Relaxed crystal structures

Ba3Pt2Zn2As4 (P-3m1), relaxed in r2SCAN+rVV10:
{"group": "P-3m1", "cell": {"a": 4.292, "c": 17.128}, "sites": [["Ba", "1a", 0, 0, 0], ["Ba", "2c", 0, 0, 0.28], ["Pt", "2d", "1/3", "2/3", 0.1396], ["Zn", "2d", "1/3", "2/3", 0.555], ["As", "2d", "1/3", "2/3", 0.4049], ["As", "2d", "1/3", "2/3", 0.8592]]}

TiPtZn2 (Fm-3m), relaxed in r2SCAN+rVV10:
{"group": "Fm-3m", "cell": {"a": 6.092}, "sites": [["Pt", "4a", 0, 0, 0], ["Ti", "4b", 0.5, 0.5, 0.5], ["Zn", "8c", 0.25, 0.25, 0.25]]}

TiPtZn2 (F-43m), relaxed in r2SCAN+rVV10:
{"group": "F-43m", "cell": {"a": 6.127}, "sites": [["Pt", "4a", 0, 0, 0], ["Zn", "4b", 0.5, 0.5, 0.5], ["Ti", "4c", 0.25, 0.25, 0.25], ["Zn", "4d", 0.75, 0.75, 0.75]]}

Mg2PtZn (Fm-3m), relaxed in r2SCAN+rVV10:
{"group": "Fm-3m", "cell": {"a": 6.338}, "sites": [["Pt", "4a", 0, 0, 0], ["Zn", "4b", 0.5, 0.5, 0.5], ["Mg", "8c", 0.25, 0.25, 0.25]]}

Pt3ZnAl5 (I-4m2), relaxed in r2SCAN+rVV10:
{"group": "I-4m2", "cell": {"a": 4.162, "c": 17.674}, "sites": [["Zn", "2a", 0, 0, 0], ["Al", "2b", 0, 0, 0.5], ["Al", "4e", 0, 0, 0.333], ["Al", "4e", 0, 0, 0.166], ["Pt", "2d", 0, 0.5, 0.75], ["Pt", "4f", 0, 0.5, 0.0854]]}

Pt2Zn2SnSb (P-4m2), relaxed in r2SCAN+rVV10:
{"group": "P-4m2", "cell": {"a": 4.333, "c": 6.196}, "sites": [["Sn", "1a", 0, 0, 0], ["Sb", "1c", 0.5, 0.5, 0.5], ["Zn", "1b", 0.5, 0.5, 0], ["Zn", "1d", 0, 0, 0.5], ["Pt", "2g", 0, 0.5, 0.2525]]}

MgPt2ZnSn2 (P-4m2), relaxed in r2SCAN+rVV10:
{"group": "P-4m2", "cell": {"a": 4.384, "c": 6.22}, "sites": [["Zn", "1a", 0, 0, 0], ["Mg", "1c", 0.5, 0.5, 0.5], ["Sn", "1b", 0.5, 0.5, 0], ["Sn", "1d", 0, 0, 0.5], ["Pt", "2g", 0, 0.5, 0.2441]]}

MgPt2ZnSn2 (P-4m2), relaxed in PBEsol:
{"group": "P-4m2", "cell": {"a": 4.385, "c": 6.224}, "sites": [["Zn", "1a", 0, 0, 0], ["Mg", "1c", 0.5, 0.5, 0.5], ["Sn", "1b", 0.5, 0.5, 0], ["Sn", "1d", 0, 0, 0.5], ["Pt", "2g", 0, 0.5, 0.2435]]}

Mg2Pt3ZnSn3 (I-4m2), relaxed in r2SCAN+rVV10:
{"group": "I-4m2", "cell": {"a": 4.406, "c": 18.654}, "sites": [["Zn", "2a", 0, 0, 0], ["Sn", "2b", 0, 0, 0.5], ["Mg", "4e", 0, 0, 0.3334], ["Sn", "4e", 0, 0, 0.1644], ["Pt", "2d", 0, 0.5, 0.75], ["Pt", "4f", 0, 0.5, 0.0801]]}

Pt2ZnIn2Sn (P-4m2), relaxed in r2SCAN:
{"group": "P-4m2", "cell": {"a": 4.427, "c": 6.348}, "sites": [["Zn", "1a", 0, 0, 0], ["In", "1c", 0.5, 0.5, 0.5], ["Sn", "1b", 0.5, 0.5, 0], ["In", "1d", 0, 0, 0.5], ["Pt", "2g", 0, 0.5, 0.2372]]}

MgPt2ZnSn2 (I-42d), relaxed in r2SCAN+rVV10:
{"group": "I-42d", "cell": {"a": 6.172, "c": 12.555}, "sites": [["Zn", "4a", 0, 0, 0], ["Mg", "4b", 0, 0, 0.5], ["Sn", "8c", 0, 0, 0.253], ["Pt", "8d", 0.24, 0.25, 0.125]]}
